Relaxed structures from a DFT study of an O vacancy holding one H in amorphous InGaZnO4

They can include metastable forms and reference structures, such as a clean host or a free molecule. Learned potentials proposed many of the starting structures, and made any amorphous part.

A periodic cell (24 Ga, 1 H, 24 In, 95 O and 24 Zn atoms, charge -1), relaxed in r2SCAN:
168
Lattice="12.9229 0 0 0 12.9229 0 0 0 12.9229" pbc="T T T"
O 5.553 0.665 0.011
O 12.151 5.798 0.084
Ga 6.431 4.623 0.17
O 11.134 9.495 0.263
In 3.555 0.486 0.639
O 1.406 4.186 0.675
O 8.203 8.605 0.716
O 10.879 0.305 1.048
Ga 3.3 3.997 1.132
O 7.794 5.508 1.091
O 8.046 0.718 1.152
Ga 7.099 7.234 1.163
O 3.425 11.051 1.286
Ga 12.818 0.216 1.414
In 11.968 7.567 1.369
O 5.297 7.777 1.417
O 0.17 11.327 1.508
O 6.192 3.426 1.637
In 9.486 4.443 1.622
O 6.761 11.013 1.607
Zn 6.332 1.407 1.735
O 11.239 3.051 1.728
O 1.808 0.64 1.849
Ga 2.124 6.827 1.824
Ga 9.385 0.083 2.139
In 12.689 4.59 2.068
O 3.509 5.672 2.095
Zn 11.496 10.297 2.101
Ga 5.085 11.291 2.2
O 10.738 5.942 2.433
Zn 1.924 11.574 2.399
O 4.754 0.148 2.459
O 2.573 8.475 2.535
In 8.152 9.707 2.49
O 9.681 11.24 2.734
O 3.369 3.148 2.795
O 0.693 6.291 2.85
H 9.932 8.767 2.767
Ga 4.389 8.401 2.874
O 7.636 7.375 3.117
O 12.607 0.619 3.346
Ga 6.888 3.6 3.392
Zn 9.707 7.252 3.419
O 8.738 3.949 3.547
O 4.912 10.039 3.504
In 1.806 1.986 3.563
O 9.63 0.904 3.782
O 6.49 1.809 3.796
In 11.271 2.185 3.811
O 0.193 3.353 3.787
Zn 3.971 4.795 3.783
Zn 1.361 9.274 3.903
O 12.353 9.844 3.879
O 5.908 4.919 4.195
Zn 4.866 0.848 4.308
O 1.774 11.207 4.253
Ga 6.484 6.652 4.391
O 4.829 7.466 4.382
In 12.665 11.885 4.624
O 7.917 9.911 4.651
Zn 9.279 11.535 4.69
Zn 0.995 6.334 4.805
O 3.041 1.039 4.856
Zn 8.038 1.273 4.872
Zn 5.896 10.319 5.109
O 2.867 5.479 5.27
O 10.152 7.856 5.318
O 1.775 8.053 5.375
Zn 9.359 4.07 5.523
Zn 11.388 9.381 5.535
O 4.965 12.12 5.502
O 11.062 2.887 5.818
O 12.471 5.729 5.82
Zn 3.555 7.315 5.792
Ga 8.502 8.556 5.835
O 10.897 11.429 5.759
O 7.964 2.866 5.929
In 2.778 12.215 5.936
O 8.075 12.499 5.893
Zn 12.833 3.885 5.978
O 7.223 7.216 5.964
O 1.698 3.039 6.337
O 0.598 12.773 6.38
Zn 10.978 6.473 6.716
Ga 2.84 4.413 6.769
O 5.783 9.789 6.917
Zn 6.253 12.301 6.883
Zn 1.31 9.036 6.953
O 9.609 5.136 7.137
O 12.458 9.618 7.12
O 2.519 10.512 7.057
O 4.522 3.911 7.336
O 6.133 1.282 7.425
Ga 7.65 2.26 7.593
O 4.133 7.672 7.628
O 8.544 8.967 7.614
In 1.004 1.579 7.744
In 9.069 12.179 7.733
Zn 4.112 9.851 7.77
In 12.368 11.584 7.802
O 2.911 0.627 7.858
In 6.483 8.058 7.854
In 10.865 2.513 8.032
O 9.165 1.312 8.123
O 12.753 3.393 8.146
In 4.43 2.013 8.238
O 2.167 5.428 8.19
O 11.228 7.395 8.384
O 12.053 0.748 8.539
O 7.171 11.793 8.511
Zn 5.826 4.658 8.625
O 10.496 11.152 8.713
O 7.493 3.606 8.835
Ga 8.767 5.054 8.785
O 7.031 6.194 8.81
Ga 2.994 6.932 8.869
O 1.52 8.147 8.947
In 10.133 9.104 9.034
Zn 0.735 4.607 9.273
O 0.9 11.648 9.442
Ga 12.671 7.623 9.469
O 10.056 3.664 9.607
O 3.697 10.518 9.612
In 2.869 12.591 9.836
O 4.803 0.625 9.896
O 6.048 8.562 9.87
Zn 1.696 9.903 9.886
O 4.668 3.441 9.965
Ga 6.492 12.577 9.979
O 1.481 1.435 10.135
O 12.009 9.096 10.33
O 9.214 5.944 10.392
O 12.831 6.033 10.42
O 3.876 6.453 10.414
In 12.638 0.33 10.543
O 7.366 1.07 10.718
In 7.567 7.264 10.7
O 8.947 8.786 10.672
Ga 5.166 9.921 10.682
In 8.701 2.624 10.904
O 1.929 4.444 10.949
Ga 3.755 4.68 10.931
In 10.941 5.026 11.178
O 6.144 11.328 11.268
O 10.438 1.261 11.41
In 5.527 2.056 11.423
O 12.355 3.467 11.569
O 11.762 11.734 11.587
O 6.95 3.56 11.724
O 1.282 9.776 11.842
In 1.395 2.604 11.947
Ga 12.373 10.02 11.909
O 2.803 12.244 11.915
O 4.1 9.243 12.045
Ga 0.91 5.586 12.17
O 6.372 6.622 12.274
Ga 10.261 12.555 12.294
Zn 9.281 9.581 12.353
O 8.877 11.465 12.401
O 9.791 3.683 12.542
In 4.294 7.193 12.491
Ga 2.817 10.491 12.547
O 12.911 1.234 12.743
O 3.372 2.45 12.724
Ga 11.287 2.41 12.735
O 4.456 4.853 12.674
O 2.121 6.86 12.869
Zn 7.112 12.163 12.908

A periodic cell (24 Ga, 1 H, 24 In, 95 O and 24 Zn atoms, charge -1), relaxed in HSE06:
168
Lattice="12.9229 0 0 0 12.9229 0 0 0 12.9229" pbc="T T T"
O 12.139 5.796 0.069
Ga 6.432 4.617 0.177
O 11.116 9.55 0.236
In 3.555 0.496 0.627
O 1.382 4.196 0.688
O 8.193 8.615 0.724
O 10.878 0.269 1.054
Ga 3.278 4 1.136
O 7.794 5.514 1.079
O 8.039 0.686 1.157
Ga 7.099 7.238 1.158
O 3.419 11.043 1.28
Ga 12.812 0.215 1.414
In 12.003 7.586 1.356
O 5.293 7.765 1.409
O 0.181 11.335 1.499
O 6.217 3.422 1.641
In 9.477 4.451 1.635
O 6.749 10.993 1.601
Zn 6.337 1.407 1.727
O 11.234 3.05 1.731
O 1.81 0.645 1.841
Ga 2.119 6.811 1.831
Ga 9.387 0.075 2.142
In 12.665 4.599 2.079
O 3.513 5.667 2.089
Zn 11.506 10.297 2.084
Ga 5.077 11.278 2.186
O 4.753 0.136 2.435
O 10.746 5.91 2.443
Zn 1.925 11.59 2.396
O 2.576 8.455 2.538
In 8.148 9.705 2.494
O 9.658 11.238 2.74
O 3.355 3.156 2.798
H 9.932 8.777 2.759
O 0.732 6.232 2.88
Ga 4.389 8.387 2.868
O 7.637 7.369 3.114
O 12.604 0.599 3.346
Ga 6.887 3.594 3.398
Zn 9.725 7.25 3.406
In 1.81 1.984 3.542
O 8.729 3.949 3.544
O 4.918 10.026 3.49
O 9.635 0.927 3.762
O 6.486 1.805 3.796
In 11.287 2.168 3.81
O 0.19 3.322 3.771
Zn 3.971 4.802 3.784
Zn 1.362 9.269 3.899
O 12.362 9.861 3.872
O 5.912 4.917 4.193
Zn 4.855 0.833 4.287
O 1.777 11.209 4.251
Ga 6.487 6.648 4.386
O 4.831 7.457 4.375
O 7.916 9.901 4.65
In 12.679 11.879 4.628
Zn 9.279 11.518 4.697
O 3.024 1.029 4.839
Zn 1.004 6.326 4.827
Zn 8.048 1.277 4.862
Zn 5.88 10.31 5.11
O 2.88 5.469 5.292
O 10.154 7.864 5.314
O 1.781 8.053 5.377
Zn 9.367 4.049 5.537
Zn 11.394 9.393 5.522
O 4.961 12.12 5.503
O 10.911 11.438 5.735
O 11.066 2.868 5.817
O 12.484 5.719 5.849
Zn 3.562 7.309 5.794
Ga 8.499 8.545 5.829
O 7.96 2.861 5.929
In 2.777 12.217 5.928
O 8.089 12.504 5.897
Zn 12.821 3.871 5.987
O 7.218 7.215 5.959
O 1.689 3.04 6.362
O 0.599 12.77 6.387
Zn 10.98 6.477 6.722
Ga 2.832 4.409 6.787
Zn 1.333 9.055 6.947
O 5.782 9.769 6.915
Zn 6.262 12.335 6.868
O 2.55 10.524 7.046
O 9.616 5.134 7.145
O 12.488 9.652 7.087
O 6.132 1.301 7.439
O 4.503 3.902 7.367
Ga 7.654 2.268 7.594
O 4.116 7.668 7.64
O 8.545 8.944 7.609
In 1.001 1.568 7.738
In 9.058 12.196 7.741
Zn 4.119 9.837 7.785
In 12.368 11.586 7.8
O 2.906 0.65 7.877
In 6.501 8.066 7.857
O 9.175 1.319 8.098
In 10.872 2.502 8.057
O 12.75 3.366 8.165
O 2.163 5.422 8.206
In 4.433 2.014 8.255
O 11.238 7.437 8.371
O 7.17 11.811 8.507
O 12.063 0.74 8.554
Zn 5.828 4.664 8.624
O 10.485 11.138 8.664
O 7.49 3.623 8.815
Ga 8.772 5.048 8.788
O 7.032 6.207 8.813
Ga 2.983 6.928 8.879
O 1.515 8.148 8.956
In 10.117 9.105 9.035
Zn 0.725 4.606 9.282
O 0.914 11.657 9.43
Ga 12.665 7.634 9.475
O 10.044 3.648 9.619
O 3.7 10.525 9.62
In 2.878 12.596 9.842
O 4.804 0.625 9.894
O 6.057 8.572 9.866
Zn 1.699 9.907 9.889
O 4.665 3.436 9.987
Ga 6.494 12.582 9.98
O 1.486 1.431 10.168
O 12.006 9.111 10.324
O 9.222 5.939 10.386
O 12.815 6.038 10.412
O 3.863 6.441 10.423
In 12.675 0.32 10.54
O 7.366 1.097 10.675
In 7.566 7.255 10.693
O 8.947 8.764 10.668
Ga 5.167 9.919 10.685
In 8.712 2.628 10.94
Ga 3.745 4.673 10.949
O 1.919 4.444 10.967
In 10.937 5.032 11.191
O 6.138 11.333 11.26
In 5.553 2.058 11.404
O 10.407 1.285 11.452
O 12.346 3.471 11.565
O 11.763 11.76 11.559
O 6.962 3.556 11.734
O 1.275 9.803 11.839
Ga 12.364 10.04 11.898
O 2.823 12.243 11.913
In 1.376 2.613 11.964
O 4.094 9.235 12.038
Ga 0.9 5.585 12.181
O 6.372 6.63 12.264
Zn 9.267 9.588 12.347
O 8.873 11.481 12.338
Ga 10.264 12.56 12.294
In 4.296 7.188 12.489
Ga 2.819 10.491 12.543
O 9.794 3.709 12.559
Ga 11.286 2.429 12.742
O 3.331 2.459 12.749
O 4.463 4.846 12.68
O 12.895 1.248 12.757
O 5.542 0.693 12.918
O 2.128 6.845 12.876
Zn 7.116 12.144 12.913

A periodic cell (24 Ga, 24 In, 96 O and 24 Zn atoms), relaxed in r2SCAN:
168
Lattice="12.9229 0 0 0 12.9229 0 0 0 12.9229" pbc="T T T"
O 5.545 0.677 0.008
O 12.076 5.902 0.069
Ga 6.437 4.624 0.162
O 11.38 9.24 0.239
In 3.562 0.507 0.652
O 1.323 4.257 0.685
O 8.206 8.567 0.659
O 7.842 5.507 1.032
O 10.89 0.359 1.063
O 8.055 0.689 1.112
Ga 3.218 4.03 1.142
Ga 7.109 7.211 1.163
O 3.446 11.05 1.276
Ga 12.825 0.207 1.441
In 11.486 7.452 1.353
O 5.289 7.689 1.438
O 6.267 3.424 1.64
In 9.405 4.302 1.631
O 6.8 10.964 1.617
O 0.106 11.309 1.612
Zn 6.35 1.401 1.72
O 11.241 3.049 1.745
Ga 2.032 6.924 1.776
O 1.812 0.617 1.855
Ga 9.385 0.104 2.149
In 12.641 4.649 2.089
O 3.307 5.691 2.154
Ga 5.12 11.272 2.19
Zn 11.457 10.27 2.256
In 8.28 9.664 2.445
Zn 1.94 11.555 2.381
O 4.781 0.129 2.452
O 10.671 5.791 2.461
O 2.57 8.519 2.527
O 0.404 6.629 2.626
O 10.289 8.633 2.601
O 3.367 3.154 2.78
O 9.687 11.285 2.772
Ga 4.387 8.383 2.868
O 7.668 7.344 3.12
O 12.651 0.655 3.381
Ga 6.854 3.586 3.433
O 4.907 10.022 3.494
In 1.815 1.984 3.569
O 8.694 3.98 3.586
Zn 9.656 7.052 3.597
O 9.63 0.978 3.756
O 6.497 1.787 3.791
In 11.303 2.204 3.815
O 0.226 3.415 3.759
Zn 3.931 4.807 3.786
Zn 1.47 9.34 3.971
O 12.474 9.836 3.977
O 5.863 4.925 4.185
Zn 4.875 0.822 4.299
O 1.839 11.266 4.254
Ga 6.477 6.65 4.389
O 4.817 7.454 4.384
O 7.96 9.872 4.618
In 12.706 11.891 4.633
Zn 0.926 6.423 4.749
Zn 9.285 11.496 4.718
O 3.065 1.068 4.874
Zn 8.048 1.259 4.876
Zn 5.914 10.296 5.084
O 2.786 5.484 5.249
O 10.15 7.817 5.382
O 1.786 8.048 5.388
Zn 9.356 4.043 5.538
Zn 11.413 9.343 5.534
O 4.975 12.1 5.499
O 12.392 5.72 5.667
O 11.076 2.89 5.814
Zn 3.556 7.283 5.805
O 10.929 11.414 5.757
O 7.94 2.858 5.927
Ga 8.502 8.554 5.851
O 8.091 12.486 5.897
Zn 12.837 3.906 5.976
O 7.234 7.197 5.96
In 2.802 12.234 5.956
O 1.672 3.034 6.335
O 0.617 12.763 6.398
Zn 10.976 6.436 6.73
Ga 2.811 4.415 6.755
O 5.805 9.76 6.894
Zn 6.261 12.287 6.875
Zn 1.306 9.038 6.971
O 2.531 10.501 7.057
O 9.633 5.074 7.171
O 12.441 9.581 7.164
O 4.494 3.926 7.344
O 6.125 1.268 7.426
Ga 7.639 2.251 7.591
O 4.153 7.646 7.631
O 8.551 8.961 7.627
In 9.072 12.177 7.749
In 0.99 1.579 7.76
Zn 4.138 9.85 7.753
In 12.367 11.572 7.794
O 2.907 0.639 7.87
In 6.491 8.034 7.854
In 10.859 2.513 8.028
O 9.16 1.312 8.117
O 12.74 3.41 8.149
In 4.43 2.021 8.233
O 2.142 5.432 8.179
O 11.246 7.337 8.397
O 12.044 0.74 8.539
O 7.17 11.779 8.508
Zn 5.811 4.658 8.645
O 10.502 11.152 8.73
O 7.472 3.587 8.842
Ga 8.747 5.027 8.801
O 7.04 6.18 8.819
Ga 3.01 6.908 8.869
O 1.545 8.13 8.943
In 10.175 9.087 9.002
Zn 0.742 4.597 9.287
O 0.909 11.641 9.442
Ga 12.699 7.6 9.456
O 10.05 3.63 9.628
O 3.744 10.525 9.607
Zn 1.747 9.901 9.848
In 2.869 12.602 9.84
O 4.815 0.622 9.892
O 6.093 8.561 9.87
O 4.655 3.435 9.983
Ga 6.494 12.572 9.971
O 1.447 1.433 10.138
O 12.066 9.105 10.272
O 9.197 5.903 10.415
O 12.822 6.019 10.436
O 3.881 6.427 10.42
In 12.617 0.292 10.546
O 7.392 1.034 10.738
In 7.589 7.262 10.716
O 9.035 8.735 10.674
Ga 5.216 9.922 10.678
In 8.709 2.585 10.912
O 1.915 4.447 10.969
Ga 3.744 4.661 10.969
In 10.915 4.993 11.176
O 6.206 11.322 11.278
O 10.486 1.193 11.397
In 5.55 2.042 11.411
O 12.334 3.494 11.646
O 6.947 3.555 11.715
O 11.817 11.677 11.658
O 1.369 9.762 11.814
In 1.365 2.605 11.946
Ga 12.469 9.965 11.862
O 2.83 12.26 11.912
O 4.17 9.246 12.056
Ga 0.868 5.615 12.169
O 6.364 6.601 12.263
Ga 10.307 12.515 12.333
Zn 9.389 9.498 12.355
In 4.295 7.192 12.477
Ga 2.886 10.504 12.524
O 9.775 3.602 12.553
O 8.99 11.36 12.555
O 4.425 4.875 12.725
O 0 1.213 12.754
Ga 11.286 2.357 12.771
O 3.309 2.482 12.76
O 2.076 6.912 12.834
Zn 7.16 12.1 12.921

A periodic cell (24 Ga, 1 H, 24 In, 95 O and 24 Zn atoms, charge +1), relaxed in r2SCAN:
168
Lattice="12.9229 0 0 0 12.9229 0 0 0 12.9229" pbc="T T T"
O 5.538 0.693 0
O 12.076 5.988 0.104
O 11.185 9.537 0.121
Ga 6.414 4.621 0.209
In 3.547 0.527 0.637
O 1.351 4.264 0.676
O 8.469 8.515 0.822
O 8.058 0.69 1.131
Ga 7.125 7.252 1.13
O 10.884 12.833 1.14
Ga 3.26 4.028 1.151
O 7.755 5.497 1.167
O 5.285 7.813 1.319
O 3.403 10.986 1.267
In 11.372 7.626 1.391
Ga 12.84 0.295 1.526
O 6.727 10.947 1.469
O 6.197 3.382 1.65
In 9.398 4.346 1.649
Zn 6.332 1.377 1.725
O 11.189 2.961 1.699
Zn 11.192 10.731 1.658
Ga 2.091 6.857 1.83
O 1.824 0.609 1.881
In 12.661 4.615 2.03
O 3.464 5.688 2.118
Ga 5.077 11.247 2.121
O 0.051 11.403 2.058
Ga 9.307 12.909 2.175
O 4.74 0.092 2.433
Zn 2.032 11.592 2.449
O 10.807 5.628 2.543
In 7.939 9.629 2.547
O 2.627 8.47 2.562
O 9.542 11.083 2.732
O 3.319 3.157 2.803
O 0.618 6.396 2.834
Ga 4.453 8.343 2.841
O 7.388 7.571 3.033
H 12.18 9.055 3.337
O 12.656 0.777 3.411
Ga 6.851 3.534 3.42
O 5.033 9.989 3.443
In 1.764 2.033 3.635
O 8.72 3.807 3.566
O 9.634 0.795 3.796
O 6.485 1.732 3.791
In 11.185 2.215 3.787
O 0.141 3.438 3.77
Zn 3.983 4.788 3.778
Zn 11.047 6.571 4.132
Zn 1.689 9.24 4.076
O 12.613 9.434 4.126
O 5.915 4.906 4.174
Zn 4.845 0.794 4.283
Ga 6.477 6.653 4.338
O 1.841 11.175 4.293
O 4.798 7.426 4.382
In 12.731 11.843 4.431
O 7.971 9.864 4.691
Zn 1.091 6.324 4.759
Zn 9.3 11.443 4.755
O 3.036 1.033 4.856
Zn 8.033 1.215 4.888
Zn 5.874 10.289 5.112
O 2.852 5.449 5.257
O 10.276 7.821 5.378
Zn 9.277 4.031 5.523
O 12.265 5.81 5.513
O 1.837 7.967 5.521
O 4.954 12.09 5.506
O 11.054 11.31 5.566
Zn 11.447 9.341 5.737
O 11.022 2.926 5.782
Zn 12.777 3.927 5.836
Ga 8.555 8.441 5.767
O 7.897 2.823 5.929
O 7.267 7.129 5.915
Zn 3.627 7.247 5.853
O 8.121 12.465 5.942
In 2.773 12.237 5.98
O 1.63 3.077 6.222
O 0.583 12.778 6.299
Ga 2.804 4.4 6.766
Zn 10.973 6.366 6.89
O 5.802 9.758 6.903
Zn 6.253 12.278 6.873
Zn 1.335 9.021 7.028
O 2.534 10.504 7.06
O 9.624 5.02 7.178
O 4.481 3.911 7.342
O 12.492 9.599 7.297
O 6.117 1.247 7.47
In 0.945 1.619 7.623
Ga 7.609 2.267 7.612
O 8.6 8.85 7.559
O 4.182 7.641 7.661
In 12.386 11.631 7.734
In 6.523 8.033 7.811
Zn 4.139 9.846 7.764
O 2.844 0.695 7.868
In 9.008 12.252 7.85
In 10.836 2.61 8.014
O 12.734 3.489 8.07
O 9.154 1.377 8.158
In 4.415 2.023 8.246
O 2.125 5.442 8.168
O 11.264 7.346 8.434
O 12.039 0.811 8.487
O 7.121 11.767 8.536
Zn 5.783 4.672 8.649
O 10.503 11.163 8.611
Ga 8.722 5.041 8.816
O 7.025 6.182 8.792
O 7.451 3.604 8.86
Ga 3.017 6.906 8.879
O 1.57 8.148 8.987
In 10.144 9.105 8.99
Zn 0.733 4.596 9.313
O 0.894 11.689 9.415
Ga 12.724 7.641 9.472
O 10.044 3.689 9.648
O 3.71 10.581 9.58
O 6.054 8.58 9.821
Zn 1.757 9.952 9.831
O 4.765 0.657 9.908
In 2.833 12.652 9.853
O 4.651 3.455 9.978
Ga 6.437 12.603 9.976
O 1.44 1.486 10.194
O 11.994 9.124 10.235
O 9.202 5.99 10.37
O 12.833 6.064 10.447
O 3.894 6.427 10.422
In 12.63 0.364 10.482
O 8.94 8.813 10.626
Ga 5.172 9.934 10.635
O 7.355 1.078 10.709
In 7.552 7.29 10.662
In 8.68 2.648 10.918
O 1.906 4.475 10.979
Ga 3.733 4.667 10.974
In 10.909 5.112 11.191
O 6.11 11.348 11.261
In 5.532 2.082 11.417
O 10.412 1.312 11.49
O 12.343 3.569 11.608
O 11.777 11.8 11.561
O 6.944 3.582 11.746
Ga 12.382 10.066 11.74
O 1.278 9.829 11.796
O 2.788 12.276 11.929
In 1.348 2.641 11.992
O 4.079 9.244 11.965
Ga 0.859 5.672 12.184
O 6.415 6.653 12.269
Zn 9.21 9.6 12.311
O 8.867 11.479 12.307
Ga 10.245 12.579 12.279
O 9.769 3.762 12.542
In 4.291 7.208 12.458
Ga 2.837 10.503 12.498
Ga 11.275 2.505 12.726
O 4.457 4.88 12.706
O 3.318 2.497 12.763
Zn 7.103 12.172 12.848
O 12.84 1.293 12.859
O 2.092 6.917 12.884

A periodic cell (24 Ga, 1 H, 24 In, 95 O and 24 Zn atoms, charge +1), relaxed in HSE06:
168
Lattice="12.9229 0 0 0 12.9229 0 0 0 12.9229" pbc="T T T"
O 12.066 6.014 0.082
O 11.187 9.553 0.104
Ga 6.41 4.608 0.22
In 3.541 0.542 0.625
O 1.324 4.285 0.693
O 8.436 8.532 0.815
O 8.039 0.652 1.13
Ga 7.112 7.256 1.116
O 10.877 12.82 1.139
Ga 3.237 4.028 1.162
O 7.745 5.505 1.155
O 5.267 7.796 1.309
O 3.388 10.962 1.273
In 11.41 7.636 1.38
Ga 12.829 0.295 1.537
O 6.702 10.929 1.468
Zn 6.329 1.378 1.715
O 11.178 2.971 1.721
O 6.215 3.379 1.656
In 9.394 4.379 1.669
Zn 11.186 10.726 1.658
Ga 2.09 6.847 1.831
O 1.821 0.605 1.875
In 12.657 4.612 2.055
O 3.455 5.677 2.119
Ga 5.057 11.235 2.116
O 0.038 11.409 2.072
Ga 9.304 12.903 2.167
O 4.727 0.083 2.409
Zn 2.021 11.598 2.443
O 10.821 5.623 2.547
In 7.923 9.626 2.539
O 2.63 8.451 2.567
O 9.519 11.08 2.718
O 3.301 3.162 2.813
O 0.63 6.378 2.847
Ga 4.455 8.332 2.837
O 7.363 7.579 3.019
H 12.196 9.031 3.331
O 12.655 0.771 3.416
Ga 6.852 3.529 3.427
O 5.027 9.98 3.438
In 1.765 2.02 3.617
O 8.71 3.824 3.563
O 9.632 0.812 3.77
O 6.477 1.729 3.788
In 11.191 2.205 3.787
O 0.147 3.412 3.764
Zn 3.98 4.791 3.784
Zn 11.094 6.605 4.117
Zn 1.692 9.236 4.072
O 12.623 9.411 4.116
O 5.917 4.905 4.17
Zn 4.831 0.782 4.264
Ga 6.476 6.651 4.331
O 1.831 11.177 4.292
O 4.798 7.417 4.376
In 12.739 11.845 4.432
O 7.976 9.852 4.677
Zn 9.296 11.431 4.74
O 3.017 1.02 4.849
Zn 1.103 6.333 4.777
Zn 8.039 1.221 4.874
Zn 5.863 10.284 5.112
O 2.857 5.446 5.278
O 10.28 7.829 5.372
Zn 9.285 4.014 5.537
O 12.272 5.811 5.516
O 1.853 7.976 5.526
O 11.059 11.308 5.52
O 4.952 12.091 5.507
Zn 11.46 9.351 5.725
O 11.026 2.912 5.777
Zn 12.768 3.92 5.817
Ga 8.557 8.437 5.757
O 7.891 2.821 5.922
O 7.269 7.131 5.903
Zn 3.637 7.245 5.859
O 8.133 12.467 5.931
In 2.772 12.234 5.974
O 1.618 3.086 6.238
O 0.582 12.771 6.309
Ga 2.793 4.4 6.781
Zn 10.962 6.378 6.885
O 5.803 9.732 6.896
Zn 6.265 12.319 6.856
Zn 1.361 9.035 7.031
O 2.568 10.514 7.052
O 9.634 5.018 7.192
O 12.524 9.63 7.267
O 4.458 3.906 7.372
O 6.115 1.271 7.473
O 8.605 8.833 7.55
In 0.94 1.61 7.596
Ga 7.615 2.275 7.608
O 4.172 7.633 7.677
In 12.4 11.628 7.745
In 6.543 8.036 7.811
Zn 4.152 9.833 7.78
In 9.01 12.264 7.835
O 2.833 0.719 7.89
In 10.847 2.6 8.042
O 9.17 1.379 8.114
O 12.735 3.453 8.096
O 2.117 5.439 8.18
In 4.415 2.024 8.257
O 11.277 7.387 8.41
O 12.059 0.798 8.504
O 7.133 11.792 8.52
Zn 5.786 4.674 8.648
O 10.496 11.149 8.554
O 7.448 3.618 8.838
Ga 8.726 5.032 8.821
O 7.03 6.193 8.793
Ga 3.008 6.9 8.889
O 1.566 8.148 8.996
In 10.135 9.107 8.985
Zn 0.727 4.593 9.321
O 0.918 11.69 9.413
Ga 12.717 7.647 9.476
O 3.72 10.586 9.59
O 10.032 3.669 9.665
O 6.072 8.591 9.814
Zn 1.774 9.948 9.844
O 4.776 0.652 9.898
In 2.851 12.656 9.864
O 4.647 3.446 10.001
Ga 6.452 12.606 9.969
O 11.996 9.139 10.225
O 1.457 1.47 10.258
O 9.209 5.98 10.367
O 12.819 6.065 10.439
O 3.878 6.41 10.431
In 12.678 0.342 10.476
O 8.949 8.791 10.618
Ga 5.181 9.933 10.638
O 7.366 1.1 10.669
In 7.556 7.282 10.654
In 8.693 2.654 10.964
O 1.895 4.473 11
Ga 3.723 4.653 10.995
In 10.902 5.115 11.21
O 6.122 11.351 11.248
In 5.566 2.078 11.39
O 10.374 1.335 11.545
O 11.777 11.819 11.541
O 12.329 3.577 11.63
Ga 12.378 10.08 11.728
O 6.955 3.577 11.758
O 1.274 9.853 11.8
O 2.821 12.267 11.932
In 1.32 2.651 12.018
O 4.081 9.238 11.957
Ga 0.847 5.676 12.19
O 6.413 6.669 12.253
Zn 9.209 9.596 12.302
O 8.877 11.48 12.279
Ga 10.248 12.585 12.279
In 4.292 7.203 12.449
Ga 2.846 10.498 12.499
O 9.771 3.791 12.571
O 4.462 4.872 12.715
O 3.267 2.511 12.801
Ga 11.266 2.517 12.753
O 5.52 0.723 12.906
O 12.822 1.309 12.89
O 2.094 6.909 12.887
Zn 7.107 12.144 12.854
